Relaxed point defects in ZnGeN2 (Pna21)

Each is one defect in a periodic cell, named by the atoms that it adds and removes. Nearby atoms may have rearranged, and its site needn't be the most stable one. Unless it was free, the lattice is the bulk crystal's, which may come from another functional.

Ge in place of one N atom (Ge17N31Zn16, charge +2, atomic moments summing to 0.7 μB), relaxed in r2SCAN:
64
Lattice="-5.4467 -6.425 5.1875 5.4467 -6.425 5.1875 -5.4467 6.425 5.1875" pbc="T T T"
Zn -0.75 -1.224 2.749
N -0.349 -3.918 4.472
N -3.078 0.734 4.474
N -3.231 -2.319 4.642
N -0.522 -0.877 4.649
Zn 0.469 -5.613 5.204
Zn -2.24 -4.005 5.209
Zn 3.166 -3.991 5.208
Ge -5.009 -2.407 5.205
Ge 0.454 -2.412 5.204
Ge -2.327 -0.784 5.22
Zn -4.983 0.797 5.187
Zn -2.31 2.433 5.224
Ge -5.014 4.007 5.198
Ge -5.095 -5.709 6.986
N -2.199 -7.21 7.079
N 3.059 -7.101 7.051
N -5.077 -2.482 7.077
N 0.336 -2.47 7.052
N -2.386 -0.722 7.073
N -5.055 3.901 7.071
N 0.525 -5.524 7.222
N -2.162 -4.105 7.232
N 3.071 -3.971 7.242
N -4.896 0.881 7.21
N -2.208 2.326 7.227
Zn -0.5 -0.813 7.705
Zn 2.25 -8.864 7.809
Zn -3.149 -8.821 7.798
Zn -0.356 -7.23 7.82
Ge -2.926 -5.691 7.847
Ge 2.275 -5.56 7.808
Ge -0.39 -4.004 7.795
Zn -3.176 -2.442 7.8
Zn -5.883 -0.77 7.798
Ge -3.133 0.811 7.804
Ge -5.838 2.357 7.804
Ge -6.095 -3.82 7.872
N -0.384 -10.329 9.64
N -8.48 0.729 9.638
N -3.04 -5.708 9.708
N -5.85 -3.886 9.715
N -0.341 -3.931 9.66
N -3.076 0.736 9.666
Zn 0.445 -12.118 9.8
N -3.237 -8.726 9.812
N -0.499 -7.325 9.834
N -8.696 -2.281 9.845
N -3.242 -2.322 9.822
N -0.565 -0.957 9.759
N -5.945 -0.873 9.805
Ge -2.268 -7.248 10.408
Zn -4.968 -5.592 10.364
Zn -2.234 -3.991 10.378
Ge -5.008 -2.372 10.395
Ge -7.704 -0.799 10.402
Ge -2.325 -0.8 10.359
N -2.328 -7.135 12.265
N -5.029 -2.488 12.254
N -2.159 -4.071 12.405
N -4.908 -5.518 12.456
Ge -3.085 -5.593 12.937
Ge -5.885 -3.973 12.938
Zn -3.274 -8.725 13.019

Ge in place of one N atom (Ge17N31Zn16, charge +4, atomic moments summing to 0.7 μB), loosely relaxed in r2SCAN:
64
Lattice="-5.4467 -6.425 5.1875 5.4467 -6.425 5.1875 -5.4467 6.425 5.1875" pbc="T T T"
Zn -0.712 -1.431 2.954
N -0.355 -3.93 4.495
N -3.085 0.744 4.514
N -3.234 -2.299 4.631
N -0.528 -0.899 4.771
Zn 0.462 -5.624 5.211
Zn -2.246 -3.991 5.207
Zn 3.167 -3.978 5.188
Ge -5.019 -2.37 5.169
Zn -5.001 0.82 5.2
Zn -2.275 2.431 5.207
Ge 0.463 -2.448 5.256
Ge -2.343 -0.782 5.26
Ge -4.968 3.992 5.257
Ge -5.613 -6.075 6.706
N -5.052 -2.496 7.041
N -2.299 -7.197 7.052
N 3.253 -6.966 7.087
N 0.337 -2.496 7.111
N -2.36 -0.725 7.123
N -5.028 3.831 7.111
N 0.519 -5.529 7.235
N -2.225 -4.128 7.227
N 3.102 -3.993 7.233
N -4.885 0.84 7.216
N -2.2 2.326 7.202
Zn -0.447 -0.761 7.577
Zn -3.149 -8.852 7.818
Zn 2.26 -8.879 7.81
Zn -0.408 -7.215 7.801
Ge -2.998 -5.7 7.824
Ge -0.429 -4.022 7.821
Ge -6.064 -3.792 7.815
Zn -3.171 -2.435 7.801
Zn -5.882 -0.793 7.782
Ge -3.126 0.816 7.81
Ge -5.82 2.301 7.823
Ge 2.258 -5.539 7.863
N -0.404 -10.275 9.606
N -5.799 -3.911 9.638
N -8.423 0.735 9.609
N -3.091 -5.704 9.666
N -0.367 -3.878 9.673
N -3.073 0.752 9.676
N -3.248 -8.733 9.823
N -0.517 -7.288 9.809
N -8.68 -2.296 9.833
N -3.196 -2.3 9.833
N -5.94 -0.885 9.792
N -0.433 -0.755 10.166
Ge -2.286 -7.247 10.379
Zn -4.985 -5.607 10.361
Zn -2.246 -4 10.375
Ge -4.986 -2.371 10.356
Ge -7.701 -0.805 10.366
Ge -2.334 -0.768 10.372
N -2.329 -7.143 12.235
N -5.018 -2.442 12.219
N -2.138 -4.062 12.392
N -4.886 -5.484 12.482
Ge -3.035 -5.591 12.908
Ge -5.894 -3.919 12.909
Zn -3.258 -8.725 13.022
Zn -4.896 -5.539 14.783

Ge in place of one Zn atom (Ge17N32Zn15, charge +2), relaxed in r2SCAN:
64
Lattice="-5.4467 -6.425 5.1875 5.4467 -6.425 5.1875 -5.4467 6.425 5.1875" pbc="T T T"
Zn -0.478 -0.827 2.614
N -0.374 -3.933 4.467
N -3.092 0.721 4.477
N -3.247 -2.322 4.624
N -0.522 -0.889 4.62
Ge -4.966 -5.622 5.181
Zn 0.458 -5.616 5.198
Zn -2.244 -3.983 5.193
Zn 3.134 -4.007 5.202
Ge -5.002 -2.395 5.217
Ge 0.419 -2.409 5.192
Ge -2.301 -0.8 5.194
Zn -4.995 0.804 5.183
Zn -2.251 2.401 5.189
Ge -4.991 4.006 5.214
N -2.359 -7.152 7.064
N 3.093 -7.129 7.069
N -4.909 -5.518 7.091
N -5.076 -2.492 7.069
N 0.363 -2.49 7.062
N -2.357 -0.715 7.064
N -5.085 3.935 7.066
N 0.521 -5.531 7.229
N -2.198 -4.101 7.213
N 3.244 -4.105 7.217
N -4.923 0.896 7.211
N -2.197 2.325 7.231
Zn -0.467 -0.808 7.743
Zn -3.185 -8.841 7.793
Zn 2.265 -8.831 7.78
Zn -0.447 -7.229 7.781
Ge -3.104 -5.619 7.778
Ge 2.293 -5.615 7.802
Ge -5.891 -3.987 7.781
Ge -0.418 -4.012 7.785
Zn -3.171 -2.408 7.788
Zn -5.902 -0.786 7.777
Ge -3.151 0.806 7.78
Ge -5.867 2.402 7.787
N -3.095 -5.709 9.636
N -5.785 -3.935 9.636
N -0.301 -10.458 9.687
N -0.376 -3.89 9.655
N -8.642 0.701 9.69
N -3.087 0.73 9.65
N -3.247 -8.751 9.818
N -0.533 -7.355 9.808
N -8.683 -2.324 9.809
N -3.221 -2.299 9.819
N -5.977 -0.881 9.809
N -0.461 -0.78 9.858
Ge -2.307 -7.236 10.378
Zn -4.988 -5.634 10.367
Zn -2.268 -4.011 10.38
Ge -5.011 -2.4 10.373
Ge -7.731 -0.843 10.402
Ge -2.324 -0.773 10.401
N -5.082 -2.506 12.248
N -2.36 -7.136 12.253
N -4.928 -5.546 12.409
N -2.204 -4.106 12.423
Ge -3.153 -5.615 12.937
Ge -5.87 -4.033 12.936
Zn -3.187 -8.833 12.964

Ge in place of one Zn atom (Ge17N32Zn15, charge +1, atomic moments summing to 0.7 μB), relaxed in r2SCAN:
64
Lattice="-5.4467 -6.425 5.1875 5.4467 -6.425 5.1875 -5.4467 6.425 5.1875" pbc="T T T"
Zn -0.46 -0.821 2.604
N -0.374 -3.935 4.473
N -3.08 0.717 4.463
N -3.238 -2.31 4.624
N -0.51 -0.89 4.621
Ge -5.059 -5.62 5.182
Zn 0.468 -5.622 5.189
Zn -2.258 -3.992 5.199
Zn 3.167 -4.007 5.192
Ge -5.005 -2.352 5.202
Ge 0.426 -2.412 5.192
Ge -2.287 -0.798 5.188
Zn -4.976 0.798 5.192
Zn -2.257 2.403 5.184
Ge -5.006 3.963 5.204
N -2.358 -7.146 7.074
N 3.104 -7.138 7.058
N -5.075 -2.484 7.063
N 0.373 -2.502 7.058
N -2.356 -0.713 7.054
N -5.081 3.92 7.067
N -4.889 -5.516 7.18
N 0.537 -5.535 7.215
N -2.186 -4.103 7.22
N 3.255 -4.103 7.215
N -4.917 0.892 7.221
N -2.203 2.326 7.216
Zn -0.463 -0.817 7.744
Zn -3.183 -8.841 7.793
Zn 2.266 -8.829 7.78
Zn -0.448 -7.22 7.784
Ge -3.103 -5.614 7.807
Ge 2.309 -5.619 7.786
Ge -5.875 -3.99 7.788
Ge -0.408 -4.024 7.786
Zn -3.17 -2.408 7.782
Zn -5.908 -0.788 7.782
Ge -3.141 0.806 7.783
Ge -5.867 2.397 7.795
N -0.336 -10.315 9.637
N -5.801 -3.926 9.646
N -3.086 -5.706 9.666
N -0.368 -3.953 9.655
N -8.642 0.709 9.696
N -3.075 0.717 9.651
N -3.241 -8.747 9.82
N -0.53 -7.3 9.814
N -8.688 -2.328 9.816
N -3.245 -2.317 9.809
N -5.992 -0.873 9.809
N -0.514 -0.944 9.795
Ge -2.302 -7.229 10.392
Zn -4.985 -5.623 10.37
Zn -2.263 -4.008 10.385
Ge -5.026 -2.391 10.367
Ge -7.752 -0.827 10.405
Ge -2.313 -0.809 10.383
N -5.075 -2.483 12.233
N -2.368 -7.136 12.265
N -4.937 -5.529 12.411
N -2.203 -4.107 12.428
Ge -5.875 -3.998 12.933
Zn -3.183 -8.839 12.971
Ge -3.164 -5.612 12.959
